Relaxed structures: P63/mmc Er(10-11) on P-4m2 CdZnTe2(112) [zincblende (110)]

5 cells of Er(10-11) on 2 of CdZnTe2(112), with [4-51-3] along [20-1]; the film is strained by +0.2% and −0.9% in the plane and +0.3% along its normal. The learned potential PET-MAD placed the film on the substrate, for up to three pairs of terminations. DFT then relaxed up to 6 Å on each side of the interface, with the rest of the substrate held and the rest of the film rigid, and the same atoms of each slab alone.

The interface (Cd20Er50Te40Zn20), relaxed in r2SCAN+rVV10:
130
Lattice="6.2657 8.9427 0 -6.2657 8.9427 0 0 0 48" pbc="T T F"
Te -4.73 8.486 6.992
Te 1.535 8.486 6.992
Te 1.324 4.248 7.155
Te 1.324 13.191 7.155
Zn -3.578 6.335 7.844
Zn 2.688 6.335 7.844
Cd -3.586 10.868 7.806
Cd 2.679 10.868 7.806
Zn 0.023 4.149 9.436
Te -1.536 6.304 9.436
Cd 0.087 8.62 9.398
Zn 0.023 13.092 9.436
Te -1.536 15.247 9.436
Cd 0.087 17.563 9.398
Te -1.519 10.94 9.634
Te 4.747 10.94 9.634
Te 1.564 4.096 11.62
Te 1.564 13.039 11.62
Cd -3.133 6.423 11.735
Cd 3.133 6.422 11.735
Zn -3.133 10.894 11.735
Zn 3.133 10.894 11.735
Te -4.699 8.753 11.827
Te 1.566 8.753 11.827
Te -1.566 10.84 13.877
Te 4.699 10.84 13.877
Cd 0 4.228 13.97
Zn 0 8.699 13.97
Cd 0 13.17 13.97
Zn 0 17.642 13.97
Te -1.566 6.558 14.062
Te -1.566 15.5 14.062
Te -4.699 8.645 16.113
Te 1.566 8.645 16.113
Zn -3.133 6.504 16.205
Zn 3.133 6.504 16.205
Cd -3.133 10.975 16.205
Cd 3.133 10.975 16.205
Te 1.566 4.362 16.298
Te 1.566 13.305 16.298
Te -1.566 6.45 18.348
Te -1.566 15.393 18.348
Zn 0 4.309 18.44
Cd 0 8.78 18.44
Zn 0 13.251 18.44
Cd 0 17.723 18.44
Te -1.566 11.11 18.533
Te 4.699 11.11 18.533
Te 1.566 4.255 20.583
Te 1.566 13.198 20.583
Cd -3.133 6.585 20.676
Cd 3.133 6.585 20.676
Zn -3.133 11.056 20.676
Zn 3.133 11.056 20.676
Te -4.699 8.915 20.768
Te 1.566 8.915 20.768
Te 4.75 10.981 22.794
Te -1.49 6.715 22.944
Zn -0.029 8.924 22.89
Te -1.643 11.022 22.861
Zn -0.026 17.744 22.888
Cd 0.048 4.367 22.961
Cd 0.076 13.248 22.983
Te -1.53 15.574 22.976
Zn 3.03 6.618 24.962
Zn -3.111 6.669 24.979
Te 1.548 8.818 24.996
Te -4.816 8.686 25.097
Cd -3.407 11.122 25.075
Cd 3.279 11.04 25.18
Te 1.719 13.387 25.267
Te 1.415 4.585 25.45
Te 4.384 6.414 27.338
Te -1.66 11.17 27.314
Te -1.179 1.979 27.397
Te -1.726 6.813 27.376
Cd 0.975 16.285 27.629
Cd 0.935 9.465 27.719
Zn 1.109 6.26 27.808
Zn 0.945 12.9 27.856
Er -3.149 9.309 29.247
Er -3.184 13.068 29.193
Er 2.991 11.233 29.509
Er -0.379 4.086 29.591
Er -3.405 5.726 29.583
Er 2.939 7.783 29.574
Er -0.286 0.445 29.856
Er -0.331 7.603 30.024
Er -0.279 11.23 30.048
Er -0.366 14.768 30.016
Er 1.506 2.292 31.966
Er 1.543 5.796 32.114
Er -4.716 7.641 32.177
Er 1.541 9.408 32.26
Er 1.544 12.995 32.29
Er -1.803 5.789 32.52
Er 4.438 7.651 32.544
Er -1.896 9.418 32.479
Er 4.461 11.207 32.514
Er -1.868 12.987 32.493
Er 0.019 0.471 34.801
Er 0.019 4.048 34.801
Er 0.019 7.625 34.801
Er 0.019 11.202 34.801
Er 0.019 14.779 34.801
Er 2.903 5.837 35.252
Er -3.363 7.625 35.252
Er 2.903 9.414 35.252
Er -3.363 11.202 35.252
Er 2.903 12.991 35.252
Er -1.486 2.26 37.625
Er -1.486 5.837 37.625
Er 4.78 7.625 37.625
Er -1.486 9.414 37.625
Er -1.486 12.991 37.625
Er 1.41 4.048 38.099
Er 1.41 7.625 38.099
Er -4.856 9.414 38.099
Er 1.41 11.202 38.099
Er 1.41 14.779 38.099
Er 3.317 5.836 40.304
Er -2.949 7.624 40.304
Er 3.317 9.413 40.304
Er -2.949 11.201 40.304
Er 3.317 12.99 40.304
Er -0.044 2.255 40.76
Er -0.044 5.832 40.76
Er -0.044 9.409 40.76
Er -0.044 12.986 40.76
Er -0.044 16.563 40.76

The strained slab of P63/mmc Er(10-11) alone (Er50), relaxed in r2SCAN+rVV10:
50
Lattice="6.2657 8.9427 0 -6.2657 8.9427 0 0 0 25.6" pbc="T T F"
Er -3.174 5.824 7.321
Er 3.092 7.612 7.321
Er -3.174 9.401 7.321
Er 3.091 11.19 7.32
Er -3.174 12.978 7.32
Er -0.324 4.037 7.732
Er -0.324 7.614 7.731
Er 5.941 9.403 7.732
Er -0.324 11.191 7.732
Er -0.324 14.768 7.731
Er 1.579 5.825 9.857
Er -4.686 7.614 9.858
Er 1.58 9.402 9.857
Er -4.686 11.191 9.858
Er 1.58 12.979 9.858
Er -1.78 5.826 10.331
Er 4.486 7.614 10.331
Er -1.78 9.403 10.331
Er 4.486 11.191 10.331
Er -1.78 12.98 10.331
Er 0.107 0.461 12.579
Er 0.107 4.038 12.579
Er 0.107 7.615 12.579
Er 0.107 11.192 12.579
Er 0.107 14.769 12.579
Er 2.99 5.826 13.029
Er -3.275 7.615 13.029
Er 2.99 9.403 13.029
Er -3.275 11.192 13.029
Er 2.99 12.981 13.029
Er -1.398 2.249 15.403
Er -1.398 5.826 15.403
Er 4.867 7.615 15.403
Er -1.398 9.403 15.403
Er -1.398 12.98 15.403
Er 1.498 4.038 15.877
Er 1.498 7.615 15.877
Er -4.768 9.403 15.877
Er 1.498 11.192 15.877
Er 1.498 14.769 15.877
Er 3.404 5.826 18.082
Er -2.861 7.614 18.082
Er 3.404 9.403 18.082
Er -2.861 11.191 18.082
Er 3.404 12.98 18.082
Er 0.044 2.245 18.537
Er 0.044 5.822 18.537
Er 0.044 9.399 18.537
Er 0.044 12.976 18.537
Er 0.044 16.553 18.537
